Relaxed structures from a DFT study of the reaction O-H* + GaMe3 → O-GaMe2* + CH4 (first ligand exchange) on α-cristobalite SiO2(101) with 4.9 single silanols per nm²

They can include metastable forms and reference structures, such as a clean host or a free molecule. Learned potentials proposed many of the starting structures, and made any amorphous part.

A slab (C3GaH25O64Si32), relaxed in r2SCAN+rVV10 with the first 40 atoms held:
125
Lattice="12.8567 0 0 -2.0524 12.6918 0 0 0 25" pbc="T T F"
H 7.08 2.814 6
H 3.353 5.987 6
H -0.375 9.16 6
H 8.755 12.333 6
H 1.73 0.184 6.474
H 10.859 3.357 6.474
H 7.132 6.53 6.474
H 3.405 9.703 6.474
O 5.86 1.102 7.332
O 2.133 4.275 7.332
O 11.262 7.448 7.332
O 7.535 10.621 7.332
Si 6.589 2.542 7.355
Si 2.862 5.715 7.355
Si -0.866 8.888 7.355
Si 8.264 12.061 7.355
Si 2.254 0.295 7.843
O 9.267 0.518 7.774
Si 11.383 3.467 7.843
O 5.539 3.691 7.774
Si 7.656 6.64 7.843
O 1.812 6.864 7.774
Si 3.929 9.813 7.843
O 10.941 10.037 7.774
O 0 2.816 7.898
O 9.129 5.989 7.898
O 5.402 9.162 7.898
O 1.675 12.335 7.898
Si 5.232 0.017 8.345
O 2.383 1.84 8.29
Si 1.505 3.19 8.345
O 11.512 5.013 8.29
Si 10.634 6.363 8.345
O 7.785 8.186 8.29
Si 6.907 9.536 8.345
O 4.058 11.358 8.29
O 7.806 2.577 8.414
O 4.078 5.75 8.414
O 0.351 8.923 8.414
O 9.481 12.096 8.414
Si 5.381 4.894 8.848
Si 9.101 1.718 8.85
O 10.407 2.67 8.865
O 6.68 5.853 8.862
Si 1.651 8.063 8.85
O 2.95 9.023 8.864
Si 10.781 11.239 8.852
O -0.773 12.193 8.864
O 5.228 0.651 9.83
O 1.534 3.813 9.833
O 10.653 7.007 9.825
O 6.933 10.19 9.819
O 8.864 1.135 10.337
O 5.219 4.315 10.345
O 1.468 7.461 10.338
O 10.602 10.669 10.354
O 5.452 8.549 11.221
Si 4.586 0.464 11.294
O 0.043 2.198 11.271
Si 0.865 3.592 11.282
O 9.241 5.342 11.27
Si 10.007 6.768 11.281
Si 6.255 9.953 11.257
O 1.745 11.739 11.337
O 3.594 1.686 11.635
O -0.137 4.819 11.593
O 8.987 7.974 11.625
O 5.244 11.166 11.593
Si 9.391 1.327 11.855
Si 5.715 4.563 11.867
Si 1.958 7.678 11.867
Si 11.065 10.891 11.89
O 10.856 0.675 12.006
O 7.172 3.929 12.137
O 3.433 7.08 12.117
O -0.323 10.269 12.15
O 9.54 2.89 12.228
O 5.846 6.136 12.203
O 2.067 9.258 12.192
O -1.669 12.454 12.269
O 5.772 0.487 12.394
Si 12.369 1.121 12.36
O 2.016 3.605 12.419
Si 8.726 4.277 12.387
O 11.178 6.805 12.397
Si 4.975 7.485 12.353
O 7.41 9.953 12.389
Si 1.227 10.615 12.376
Si 5.019 12.284 12.745
O 8.363 0.559 12.846
Si 3.382 2.821 12.782
O 4.642 3.833 12.825
Si -0.365 5.928 12.754
O 0.918 6.911 12.835
Si 8.742 9.111 12.755
O 10.008 10.114 12.835
O 12.501 1.824 13.817
O 5.193 8.151 13.823
O 8.959 4.905 13.867
O 1.459 11.166 13.911
O 3.162 2.17 14.248
H 9.871 4.894 14.19
O -0.718 5.192 14.162
H 6.091 8.094 14.178
O 8.387 8.435 14.191
H 2.383 11.297 14.182
O 4.616 11.565 14.152
H -0.297 4.343 14.337
H 5.034 10.727 14.374
H -0.005 1.272 14.533
H 8.932 7.706 14.502
H -0.961 8.893 14.506
H 3.938 1.929 14.757
H -1.868 11.94 15.032
H 1.573 0.386 15.15
H 0.488 8.217 15.273
C -0.335 8.922 15.401
C -1.001 12.243 15.625
Ga 0.29 10.748 15.794
H -0.943 8.565 16.239
H -1.349 12.565 16.61
H 2.671 10.303 16.69
H 2.315 12.036 16.765
C 1.892 11.038 16.906
H 1.647 10.944 17.967

A slab (C3GaH25O64Si32), relaxed in r2SCAN+rVV10 with the first 40 atoms held:
125
Lattice="12.8567 0 0 -2.0524 12.6918 0 0 0 25" pbc="T T F"
H 7.08 2.814 6
H 3.353 5.987 6
H -0.375 9.16 6
H 8.755 12.333 6
H 1.73 0.184 6.474
H 10.859 3.357 6.474
H 7.132 6.53 6.474
H 3.405 9.703 6.474
O 5.86 1.102 7.332
O 2.133 4.275 7.332
O 11.262 7.448 7.332
O 7.535 10.621 7.332
Si 6.589 2.542 7.355
Si 2.862 5.715 7.355
Si -0.866 8.888 7.355
Si 8.264 12.061 7.355
Si 2.254 0.295 7.843
O 9.267 0.518 7.774
Si 11.383 3.467 7.843
O 5.539 3.691 7.774
Si 7.656 6.64 7.843
O 1.812 6.864 7.774
Si 3.929 9.813 7.843
O 10.941 10.037 7.774
O 0 2.816 7.898
O 9.129 5.989 7.898
O 5.402 9.162 7.898
O 1.675 12.335 7.898
Si 5.232 0.017 8.345
O 2.383 1.84 8.29
Si 1.505 3.19 8.345
O 11.512 5.013 8.29
Si 10.634 6.363 8.345
O 7.785 8.186 8.29
Si 6.907 9.536 8.345
O 4.058 11.358 8.29
O 7.806 2.577 8.414
O 4.078 5.75 8.414
O 0.351 8.923 8.414
O 9.481 12.096 8.414
Si 1.65 8.062 8.849
Si 10.784 11.241 8.846
Si 9.105 1.717 8.854
O 10.406 2.675 8.863
Si 5.377 4.892 8.853
O 6.68 5.847 8.863
O 2.95 9.022 8.864
O -0.773 12.198 8.862
O 5.231 0.67 9.821
O 1.525 3.852 9.812
O 10.627 6.998 9.831
O 6.931 10.166 9.831
O 8.926 1.122 10.346
O 1.452 7.459 10.334
O 10.629 10.664 10.344
O 5.183 4.315 10.35
O 0.05 2.218 11.23
O 5.444 8.526 11.245
Si 4.587 0.456 11.279
Si 0.844 3.628 11.251
O 9.19 5.383 11.319
Si 9.979 6.796 11.296
Si 6.251 9.929 11.271
O 1.762 11.721 11.292
O 3.566 1.651 11.638
O -0.168 4.84 11.582
O 8.991 8.028 11.636
O 5.245 11.154 11.59
Si 9.409 1.349 11.879
Si 5.674 4.529 11.881
Si 1.944 7.672 11.861
Si -1.762 10.925 11.872
O 10.884 0.747 12.135
O 7.134 3.895 12.115
O 3.411 7.056 12.1
O 9.519 2.92 12.215
O 5.805 6.097 12.245
O 2.073 9.25 12.187
O -0.304 10.292 12.171
O -1.617 12.495 12.205
O 5.771 0.482 12.378
Si 12.426 1.158 12.364
O 2.009 3.653 12.37
Si 8.673 4.285 12.402
O 11.162 6.829 12.4
Si 4.949 7.458 12.366
O 7.389 9.932 12.421
Si 1.254 10.62 12.362
Si -0.39 5.944 12.75
Si 5.023 12.283 12.732
O 8.364 0.56 12.836
Si 3.325 2.801 12.76
O 4.613 3.771 12.843
O 0.894 6.927 12.837
Si 8.768 9.164 12.776
O 10.005 10.203 12.812
O -0.199 1.82 13.833
O 5.133 8.128 13.838
O 8.832 4.859 13.906
O 1.558 11.207 13.874
H 2.508 11.302 14.079
O 4.6 11.569 14.137
H 0.708 1.794 14.171
O 2.909 2.155 14.192
H 9.729 4.979 14.239
O -0.737 5.219 14.162
O 8.533 8.526 14.247
H -0.344 4.359 14.344
H 5.965 7.959 14.293
H 5.014 10.734 14.381
H -0.504 8.688 14.522
H 3.447 1.494 14.635
H 9.311 8.33 14.777
H 11.229 9.916 15.138
C -0.74 9.327 15.375
H 2.832 8.956 15.57
H 1.708 0.109 15.855
Ga 0.776 10.484 15.895
H -0.973 8.672 16.221
C 2.504 9.652 16.347
H 3.289 10.398 16.498
C 0.376 12.313 16.517
H 3.33 0.239 16.579
H 2.421 9.079 17.274
H -0.065 12.305 17.516

A slab (C3GaH25O64Si32), relaxed in r2SCAN+rVV10 with the first 40 atoms held:
125
Lattice="12.8567 0 0 -2.0524 12.6918 0 0 0 25" pbc="T T F"
H 7.08 2.814 6
H 3.353 5.987 6
H -0.375 9.16 6
H 8.755 12.333 6
H 1.73 0.184 6.474
H 10.859 3.357 6.474
H 7.132 6.53 6.474
H 3.405 9.703 6.474
O 5.86 1.102 7.332
O 2.133 4.275 7.332
O 11.262 7.448 7.332
O 7.535 10.621 7.332
Si 6.589 2.542 7.355
Si 2.862 5.715 7.355
Si -0.866 8.888 7.355
Si 8.264 12.061 7.355
Si 2.254 0.295 7.843
O 9.267 0.518 7.774
Si 11.383 3.467 7.843
O 5.539 3.691 7.774
Si 7.656 6.64 7.843
O 1.812 6.864 7.774
Si 3.929 9.813 7.843
O 10.941 10.037 7.774
O 0 2.816 7.898
O 9.129 5.989 7.898
O 5.402 9.162 7.898
O 1.675 12.335 7.898
Si 5.232 0.017 8.345
O 2.383 1.84 8.29
Si 1.505 3.19 8.345
O 11.512 5.013 8.29
Si 10.634 6.363 8.345
O 7.785 8.186 8.29
Si 6.907 9.536 8.345
O 4.058 11.358 8.29
O 7.806 2.577 8.414
O 4.078 5.75 8.414
O 0.351 8.923 8.414
O 9.481 12.096 8.414
Si 9.103 1.719 8.847
Si 10.774 11.238 8.849
O 10.409 2.671 8.864
Si 5.38 4.893 8.852
O 6.681 5.849 8.863
Si 1.65 8.067 8.858
O 2.953 9.021 8.864
O -0.772 12.186 8.867
O 5.279 0.625 9.837
O 1.544 3.794 9.842
O 10.67 7.008 9.822
O 6.922 10.181 9.823
O 8.879 1.14 10.333
O 10.524 10.672 10.339
O 5.208 4.318 10.352
O 1.455 7.527 10.371
O 9.26 5.304 11.222
O 5.503 8.499 11.241
Si 4.639 0.372 11.288
O 0.106 2.12 11.275
Si 0.905 3.527 11.298
Si 10.024 6.731 11.269
Si 6.277 9.921 11.276
O 1.775 11.658 11.287
O 3.611 1.579 11.604
O -0.113 4.73 11.64
O 8.991 7.915 11.631
O 5.256 11.113 11.646
Si 9.411 1.326 11.848
Si 5.714 4.531 11.878
Si 1.939 7.684 11.912
Si 11.042 10.83 11.861
O 10.872 0.659 11.995
O -0.34 10.184 11.972
O 7.185 3.916 12.112
O 3.424 7.094 12.105
O 9.571 2.887 12.234
O 5.807 6.092 12.268
O -1.666 12.379 12.304
O 5.776 0.367 12.432
Si 12.391 1.063 12.362
O 2.073 3.519 12.423
Si 8.74 4.266 12.36
O 11.195 6.742 12.384
Si 4.967 7.467 12.376
O 2.012 9.238 12.377
O 7.455 9.925 12.381
Si 1.164 10.604 12.35
O 8.37 0.585 12.828
Si 3.433 2.704 12.75
O 4.67 3.739 12.83
Si -0.358 5.866 12.77
O 0.927 6.842 12.846
Si 8.753 9.049 12.765
O 10.036 10.034 12.841
Si 5.08 12.241 12.804
O 12.532 1.775 13.817
O 8.961 4.94 13.825
O 5.128 8.145 13.844
O 1.237 11.298 13.844
H 1.328 12.261 13.907
O 3.31 1.866 14.145
H 9.866 4.91 14.167
O -0.724 5.146 14.184
H 6.026 8.221 14.194
O 8.392 8.358 14.19
H -0.37 4.261 14.327
O 4.981 11.592 14.276
H 8.795 7.508 14.395
H -0.898 8.86 14.407
H 4.573 10.728 14.381
H -0.076 1.2 14.556
H 3.639 2.26 14.955
H -1.888 11.889 15.074
H 0.543 8.191 15.198
C -0.298 8.875 15.32
H 1.469 0.383 15.42
Ga 0.282 10.692 15.799
C -1.07 12.151 15.75
H -0.927 8.483 16.125
H 2.359 11.969 16.635
H 2.661 10.228 16.66
H -1.49 12.328 16.743
C 1.911 10.997 16.857
H 1.695 10.977 17.929

A slab (C3GaH25O64Si32), relaxed in r2SCAN+rVV10 with the first 40 atoms held:
125
Lattice="12.8567 0 0 -2.0524 12.6918 0 0 0 25" pbc="T T F"
H 7.08 2.814 6
H 3.353 5.987 6
H -0.375 9.16 6
H 8.755 12.333 6
H 1.73 0.184 6.474
H 10.859 3.357 6.474
H 7.132 6.53 6.474
H 3.405 9.703 6.474
O 5.86 1.102 7.332
O 2.133 4.275 7.332
O 11.262 7.448 7.332
O 7.535 10.621 7.332
Si 6.589 2.542 7.355
Si 2.862 5.715 7.355
Si -0.866 8.888 7.355
Si 8.264 12.061 7.355
Si 2.254 0.294 7.843
O 9.266 0.518 7.774
Si 11.383 3.467 7.843
O 5.539 3.691 7.774
Si 7.656 6.64 7.843
O 1.812 6.864 7.774
Si 3.929 9.813 7.843
O 10.942 10.037 7.774
O 0 2.816 7.898
O 9.129 5.989 7.898
O 5.402 9.162 7.898
O 1.675 12.335 7.898
Si 5.232 0.017 8.345
O 2.383 1.84 8.29
Si 1.505 3.19 8.345
O 11.512 5.013 8.29
Si 10.634 6.363 8.345
O 7.785 8.186 8.29
Si 6.907 9.536 8.345
O 4.058 11.358 8.29
O 7.806 2.577 8.414
O 4.078 5.75 8.414
O 0.351 8.923 8.414
O 9.48 12.096 8.414
Si 5.381 4.894 8.848
Si 9.101 1.718 8.85
O 10.408 2.669 8.865
O 6.68 5.853 8.862
Si 1.651 8.063 8.85
O 2.95 9.023 8.864
Si 10.78 11.239 8.853
O -0.773 12.193 8.865
O 5.228 0.649 9.831
O 1.534 3.813 9.833
O 10.656 7.009 9.823
O 6.934 10.191 9.818
O 8.861 1.14 10.339
O 5.219 4.316 10.345
O 1.467 7.462 10.338
O 10.599 10.67 10.355
O 5.448 8.554 11.22
Si 4.586 0.466 11.296
O 0.045 2.198 11.272
Si 0.866 3.593 11.283
O 9.241 5.343 11.266
Si 10.008 6.77 11.278
Si 6.255 9.956 11.257
O 1.74 11.743 11.344
O 3.598 1.692 11.633
O -0.136 4.82 11.594
O 8.987 7.976 11.617
O 5.247 11.171 11.593
Si 9.389 1.332 11.857
Si 5.714 4.567 11.866
Si 1.956 7.68 11.866
Si 11.06 10.891 11.892
O 10.853 0.679 12.005
O 7.171 3.935 12.14
O 3.431 7.082 12.116
O 9.538 2.894 12.233
O 5.845 6.141 12.2
O 2.064 9.26 12.191
O -0.327 10.269 12.152
O -1.674 12.454 12.273
O 5.771 0.487 12.397
Si 12.366 1.123 12.36
O 2.016 3.606 12.421
Si 8.726 4.282 12.386
O 11.177 6.806 12.396
Si 4.972 7.488 12.351
O 7.409 9.951 12.39
Si 1.222 10.616 12.379
Si 5.02 12.286 12.747
O 8.361 0.564 12.848
Si 3.383 2.824 12.782
O 4.642 3.839 12.827
Si -0.366 5.93 12.754
O 0.917 6.913 12.836
Si 8.739 9.106 12.753
O 10.003 10.113 12.837
O 12.495 1.828 13.816
O 5.189 8.153 13.822
O 8.96 4.919 13.864
O 1.451 11.161 13.917
O 3.168 2.169 14.247
H 9.87 4.901 14.19
O -0.719 5.195 14.162
H 6.086 8.096 14.178
O 8.384 8.414 14.182
H 2.374 11.297 14.188
O 4.62 11.566 14.153
H -0.297 4.347 14.339
H 5.041 10.73 14.376
H -0.023 1.275 14.536
H 8.886 7.639 14.452
H -0.922 8.887 14.475
H 3.946 1.934 14.755
H 1.555 0.366 15.092
H -1.9 11.934 15.051
H 0.459 8.204 15.353
C -0.357 8.927 15.409
C -1.016 12.248 15.611
Ga 0.271 10.752 15.796
H -1.029 8.606 16.211
H -1.333 12.611 16.592
H 2.655 10.331 16.704
H 2.272 12.058 16.789
C 1.863 11.053 16.919
H 1.611 10.946 17.977

A slab (C2GaH21O64Si32), relaxed in r2SCAN+rVV10 with the first 40 atoms held:
120
Lattice="12.8567 0 0 -2.0524 12.6918 0 0 0 25" pbc="T T F"
H 7.08 2.814 6
H 3.353 5.987 6
H -0.375 9.16 6
H 8.755 12.333 6
H 1.73 0.184 6.474
H 10.859 3.357 6.474
H 7.132 6.53 6.474
H 3.405 9.703 6.474
O 5.86 1.102 7.332
O 2.133 4.275 7.332
O 11.262 7.448 7.332
O 7.535 10.621 7.332
Si 6.589 2.542 7.355
Si 2.862 5.715 7.355
Si -0.866 8.888 7.355
Si 8.264 12.061 7.355
Si 2.254 0.295 7.843
O 9.267 0.518 7.774
Si 11.383 3.467 7.843
O 5.539 3.691 7.774
Si 7.656 6.64 7.843
O 1.812 6.864 7.774
Si 3.929 9.813 7.843
O 10.941 10.037 7.774
O 0 2.816 7.898
O 9.129 5.989 7.898
O 5.402 9.162 7.898
O 1.675 12.335 7.898
Si 5.232 0.017 8.345
O 2.383 1.84 8.29
Si 1.505 3.19 8.345
O 11.512 5.013 8.29
Si 10.634 6.363 8.345
O 7.785 8.186 8.29
Si 6.907 9.536 8.345
O 4.058 11.358 8.29
O 7.806 2.577 8.414
O 4.078 5.75 8.414
O 0.351 8.923 8.414
O 9.481 12.096 8.414
Si 9.104 1.719 8.855
O 10.407 2.674 8.865
Si 5.377 4.892 8.857
O 6.681 5.846 8.864
Si 1.651 8.068 8.858
O 2.956 9.018 8.862
Si 10.78 11.238 8.855
O -0.776 12.195 8.862
O 5.259 0.654 9.824
O 1.515 3.832 9.823
O 10.643 6.994 9.829
O 6.947 10.181 9.817
O 8.906 1.152 10.359
O 5.178 4.341 10.365
O 1.46 7.528 10.37
O 10.58 10.669 10.353
Si 4.545 0.408 11.246
O 0.02 2.194 11.238
O 5.462 8.502 11.195
Si 6.245 9.921 11.235
O 1.695 11.697 11.208
Si 0.825 3.602 11.257
O 9.171 5.342 11.253
Si 9.96 6.76 11.266
O 5.21 11.126 11.534
O 3.555 1.645 11.553
O -0.176 4.827 11.58
O 8.943 7.975 11.588
Si 9.351 1.354 11.905
Si 5.614 4.544 11.914
Si 1.895 7.764 11.916
Si 11.042 10.887 11.894
O 10.826 0.77 12.175
O 7.089 3.954 12.18
O 3.372 7.165 12.185
O -0.35 10.287 12.159
O 9.436 2.916 12.3
O 5.715 6.109 12.31
O 2.004 9.319 12.319
O -1.716 12.458 12.26
O 5.711 0.417 12.383
Si 12.378 1.15 12.384
O 1.981 3.611 12.387
Si 8.64 4.317 12.401
O 11.112 6.787 12.401
Si 4.927 7.513 12.374
O 7.381 9.956 12.385
Si 1.19 10.724 12.43
Si 3.297 2.731 12.728
Si -0.411 5.934 12.743
Si 8.711 9.098 12.735
Si 4.975 12.235 12.683
O 8.298 0.527 12.83
O 4.56 3.738 12.844
O 0.844 6.948 12.842
O 9.972 10.102 12.829
O -0.23 1.842 13.84
O 5.209 8.279 13.794
O 1.463 11.497 13.799
O 8.886 5.013 13.855
O 2.934 1.946 14.106
H 6.117 8.206 14.126
O 8.349 8.368 14.147
H 4.95 10.464 14.075
O 4.642 11.388 14.073
H 3.228 1.025 14.173
H 0.683 1.801 14.161
H 9.794 4.974 14.186
O -0.747 5.186 14.15
H -0.395 4.298 14.278
H 8.714 7.49 14.303
H 2.65 8.786 15.01
Ga 2.708 11.328 15.191
H 5.296 1.129 15.398
C 2.829 9.492 15.82
C 4.968 0.35 16.088
H 3.802 9.273 16.259
H 4.034 0.681 16.545
H 2.071 9.328 16.589
H 5.716 0.262 16.877

A slab (C2GaH21O64Si32), relaxed in r2SCAN+rVV10 with the first 40 atoms held:
120
Lattice="12.8567 0 0 -2.0524 12.6918 0 0 0 25" pbc="T T F"
H 7.08 2.814 6
H 3.353 5.987 6
H -0.375 9.16 6
H 8.755 12.333 6
H 1.73 0.184 6.474
H 10.859 3.357 6.474
H 7.132 6.53 6.474
H 3.405 9.703 6.474
O 5.86 1.102 7.332
O 2.133 4.275 7.332
O 11.262 7.448 7.332
O 7.535 10.621 7.332
Si 6.589 2.542 7.355
Si 2.862 5.715 7.355
Si -0.866 8.888 7.355
Si 8.264 12.061 7.355
Si 2.254 0.295 7.843
O 9.267 0.518 7.774
Si 11.383 3.467 7.843
O 5.539 3.691 7.774
Si 7.656 6.64 7.843
O 1.812 6.864 7.774
Si 3.929 9.813 7.843
O 10.941 10.037 7.774
O 0 2.816 7.898
O 9.129 5.989 7.898
O 5.402 9.162 7.898
O 1.675 12.335 7.898
Si 5.232 0.017 8.345
O 2.383 1.84 8.29
Si 1.505 3.19 8.345
O 11.512 5.013 8.29
Si 10.634 6.363 8.345
O 7.785 8.186 8.29
Si 6.907 9.536 8.345
O 4.058 11.358 8.29
O 7.806 2.577 8.414
O 4.078 5.75 8.414
O 0.351 8.923 8.414
O 9.481 12.096 8.414
Si 9.102 1.716 8.862
O 10.406 2.672 8.862
Si 5.378 4.893 8.852
O 6.68 5.849 8.864
Si 1.654 8.066 8.855
O 2.953 9.023 8.862
Si 10.779 11.239 8.855
O -0.776 12.194 8.863
O 5.243 0.684 9.808
O 1.506 3.826 9.828
O 10.66 6.998 9.824
O 6.924 10.181 9.818
O 8.898 1.158 10.366
O 5.179 4.34 10.358
O 1.5 7.497 10.364
O 10.585 10.672 10.357
Si 4.547 0.467 11.241
O 9.154 5.367 11.242
Si 9.95 6.779 11.248
O 5.393 8.592 11.247
Si 6.209 10.002 11.245
O 1.668 11.761 11.204
O -0.015 2.22 11.258
Si 0.807 3.617 11.263
O 3.542 1.698 11.545
O 8.94 8.009 11.525
O 5.217 11.231 11.523
O -0.179 4.86 11.573
Si 9.309 1.366 11.924
Si 5.61 4.576 11.9
Si 1.896 7.771 11.912
Si 11.015 10.909 11.903
O 10.79 0.784 12.195
O 7.079 3.991 12.193
O 1.996 9.347 12.232
O -0.366 10.336 12.195
O 9.424 2.94 12.287
O 5.718 6.155 12.251
O 3.365 7.205 12.29
O -1.753 12.479 12.262
O 5.69 0.477 12.374
Si 12.337 1.172 12.398
O 1.956 3.629 12.403
Si 8.636 4.34 12.395
O 11.089 6.811 12.397
Si 4.928 7.547 12.39
O 7.37 9.981 12.375
Si 1.184 10.736 12.369
Si 3.294 2.776 12.729
Si -0.429 5.963 12.736
Si 8.69 9.105 12.694
O 4.538 3.809 12.836
O 0.82 6.989 12.833
O 9.957 10.1 12.83
Si 4.929 12.253 12.769
O 8.257 0.577 12.864
O 8.893 5.052 13.843
O 1.473 11.441 13.809
O -0.26 1.852 13.857
O 5.338 8.226 13.852
H 6.296 8.158 14.044
O 2.972 2.008 14.127
O -0.763 5.22 14.145
O 8.305 8.301 14.066
H 2.41 11.426 14.075
O 4.535 11.432 14.071
H 3.321 1.115 14.236
H 0.649 1.801 14.182
H 9.798 4.994 14.18
H 8.69 7.425 14.194
H -0.385 4.346 14.294
H 2.495 8.922 14.889
Ga 4.8 9.969 15.202
H 7.266 10.563 15.397
C 3.074 9.262 15.749
C 6.528 10.132 16.073
H 2.482 10.016 16.27
H 3.213 8.414 16.421
H 6.908 9.18 16.445
H 6.42 10.807 16.925

A slab (C2GaH21O64Si32), relaxed in r2SCAN+rVV10 with the first 40 atoms held:
120
Lattice="12.8567 0 0 -2.0524 12.6918 0 0 0 25" pbc="T T F"
H 7.08 2.814 6
H 3.353 5.987 6
H -0.375 9.16 6
H 8.755 12.333 6
H 1.73 0.184 6.474
H 10.859 3.357 6.474
H 7.132 6.53 6.474
H 3.405 9.703 6.474
O 5.86 1.102 7.332
O 2.133 4.275 7.332
O 11.262 7.448 7.332
O 7.535 10.621 7.332
Si 6.589 2.542 7.355
Si 2.862 5.715 7.355
Si -0.866 8.888 7.355
Si 8.264 12.061 7.355
Si 2.254 0.295 7.843
O 9.267 0.518 7.774
Si 11.383 3.467 7.843
O 5.539 3.691 7.774
Si 7.656 6.64 7.843
O 1.812 6.864 7.774
Si 3.929 9.813 7.843
O 10.941 10.037 7.774
O 0 2.816 7.898
O 9.129 5.989 7.898
O 5.402 9.162 7.898
O 1.675 12.335 7.898
Si 5.232 0.017 8.345
O 2.383 1.84 8.29
Si 1.505 3.19 8.345
O 11.512 5.013 8.29
Si 10.634 6.363 8.345
O 7.785 8.186 8.29
Si 6.907 9.536 8.345
O 4.058 11.358 8.29
O 7.806 2.577 8.414
O 4.078 5.75 8.414
O 0.351 8.923 8.414
O 9.481 12.096 8.414
Si 9.105 1.719 8.856
O 10.407 2.674 8.865
Si 5.376 4.893 8.858
O 6.681 5.845 8.865
Si 1.646 8.067 8.852
O 2.958 9.012 8.865
Si 10.782 11.238 8.852
O -0.775 12.197 8.861
O 5.267 0.651 9.826
O 1.529 3.838 9.819
O 10.639 6.995 9.829
O 6.962 10.149 9.833
O 10.601 10.668 10.349
O 8.912 1.153 10.362
O 5.17 4.353 10.371
O 1.402 7.521 10.352
O 0.043 2.179 11.212
O 5.496 8.48 11.247
O 1.765 11.642 11.207
Si 4.578 0.373 11.254
Si 0.843 3.587 11.25
O 9.188 5.333 11.257
Si 9.974 6.754 11.275
Si 6.3 9.888 11.273
O 3.562 1.584 11.581
O -0.165 4.799 11.585
O 8.961 7.963 11.621
O 5.265 11.1 11.563
Si 9.377 1.352 11.903
Si 5.615 4.525 11.921
Si 1.885 7.712 11.885
Si 11.082 10.891 11.882
O 3.356 7.06 12.046
O -0.31 10.278 12.137
O 10.854 0.764 12.156
O 7.097 3.94 12.152
O -1.667 12.464 12.243
O 9.452 2.912 12.306
O 2.032 9.256 12.325
O 5.751 0.394 12.383
Si 12.406 1.143 12.365
O 2.004 3.583 12.377
Si 8.645 4.308 12.397
O 5.693 6.079 12.376
O 11.138 6.766 12.396
Si 4.881 7.472 12.353
O 7.424 9.908 12.428
Si 1.236 10.675 12.423
Si 3.307 2.693 12.733
Si 5.02 12.222 12.692
O 8.335 0.522 12.838
O 4.579 3.69 12.845
Si -0.402 5.901 12.751
O 0.864 6.905 12.849
Si 8.784 9.085 12.786
O 10.009 10.136 12.822
O -0.207 1.846 13.818
O 5.046 8.303 13.755
O 1.514 11.441 13.796
O 8.842 5.005 13.857
H 0.704 1.802 14.143
O 2.93 1.936 14.123
H 5.026 10.472 14.094
O 4.686 11.384 14.092
H 3.235 1.021 14.211
H 9.748 5.038 14.192
O -0.738 5.152 14.156
O 8.665 8.393 14.24
H -0.429 4.244 14.261
H 8.481 7.449 14.271
H 4.709 7.908 14.563
H 2.67 8.78 15.067
Ga 2.764 11.323 15.177
H 5.332 1.125 15.372
C 2.886 9.497 15.86
C 5.003 0.35 16.067
H 3.866 9.292 16.296
H 4.066 0.681 16.518
H 2.144 9.353 16.647
H 5.748 0.272 16.86

A slab (C2GaH21O64Si32), relaxed in r2SCAN+rVV10 with the first 40 atoms held:
120
Lattice="12.8567 0 0 -2.0524 12.6918 0 0 0 25" pbc="T T F"
H 7.08 2.814 6
H 3.353 5.987 6
H -0.375 9.16 6
H 8.755 12.333 6
H 1.73 0.184 6.474
H 10.859 3.357 6.474
H 7.132 6.53 6.474
H 3.405 9.703 6.474
O 5.86 1.102 7.332
O 2.133 4.275 7.332
O 11.262 7.448 7.332
O 7.535 10.621 7.332
Si 6.589 2.542 7.355
Si 2.862 5.715 7.355
Si -0.866 8.888 7.355
Si 8.264 12.061 7.355
Si 2.254 0.294 7.843
O 9.266 0.518 7.774
Si 11.383 3.467 7.843
O 5.539 3.691 7.774
Si 7.656 6.64 7.843
O 1.812 6.864 7.774
Si 3.929 9.813 7.843
O 10.942 10.037 7.774
O 0 2.816 7.898
O 9.129 5.989 7.898
O 5.402 9.162 7.898
O 1.675 12.335 7.898
Si 5.232 0.017 8.345
O 2.383 1.84 8.29
Si 1.505 3.19 8.345
O 11.512 5.013 8.29
Si 10.634 6.363 8.345
O 7.785 8.186 8.29
Si 6.907 9.536 8.345
O 4.058 11.358 8.29
O 7.806 2.577 8.414
O 4.078 5.75 8.414
O 0.351 8.923 8.414
O 9.48 12.096 8.414
Si 9.105 1.718 8.855
O 10.407 2.674 8.865
Si 5.377 4.892 8.857
O 6.681 5.846 8.864
Si 1.651 8.068 8.857
O 2.956 9.018 8.862
Si 10.78 11.237 8.854
O -0.777 12.196 8.862
O 5.254 0.657 9.824
O 1.511 3.835 9.821
O 10.641 6.997 9.828
O 6.947 10.184 9.817
O 8.912 1.146 10.358
O 5.183 4.337 10.364
O 1.462 7.525 10.368
O 10.584 10.661 10.35
O 0.018 2.204 11.246
O 5.462 8.51 11.197
Si 6.247 9.927 11.236
O 1.697 11.702 11.213
Si 4.544 0.414 11.251
Si 0.822 3.612 11.257
O 9.17 5.351 11.259
Si 9.959 6.769 11.267
O 5.213 11.134 11.536
O 3.556 1.65 11.567
O -0.176 4.838 11.58
O 8.945 7.985 11.588
Si 9.36 1.355 11.903
Si 5.622 4.546 11.911
Si 1.903 7.763 11.912
Si 11.05 10.887 11.888
O 10.832 0.769 12.18
O 7.095 3.952 12.182
O 3.378 7.16 12.18
O -0.344 10.283 12.157
O -1.705 12.461 12.238
O 9.446 2.919 12.285
O 5.727 6.112 12.298
O 2.015 9.319 12.309
O 5.714 0.423 12.384
Si 12.386 1.149 12.385
O 1.983 3.628 12.383
Si 8.647 4.317 12.402
O 11.113 6.799 12.401
Si 4.932 7.512 12.371
O 7.382 9.963 12.386
Si 1.197 10.721 12.431
Si 3.296 2.748 12.73
Si -0.41 5.947 12.742
Si 8.715 9.109 12.735
Si 4.979 12.244 12.683
O 8.302 0.536 12.83
O 4.565 3.749 12.844
O 0.849 6.954 12.841
O 9.976 10.112 12.827
O -0.212 1.82 13.847
O 5.213 8.268 13.796
O 1.47 11.48 13.805
O 8.897 4.999 13.861
O 2.916 1.989 14.117
H 6.119 8.191 14.132
H 4.966 10.483 14.089
O 4.646 11.401 14.077
H 3.276 1.101 14.25
H 0.706 1.788 14.154
H 9.809 4.964 14.183
O -0.757 5.207 14.152
O 8.352 8.384 14.15
H -0.356 4.348 14.32
H 8.748 7.524 14.329
H 2.822 8.801 15.026
Ga 2.717 11.342 15.19
H 5.317 1.147 15.361
C 2.847 9.518 15.847
C 4.974 0.381 16.059
H 3.758 9.351 16.422
H 4.042 0.729 16.508
H 1.996 9.314 16.5
H 5.716 0.302 16.855
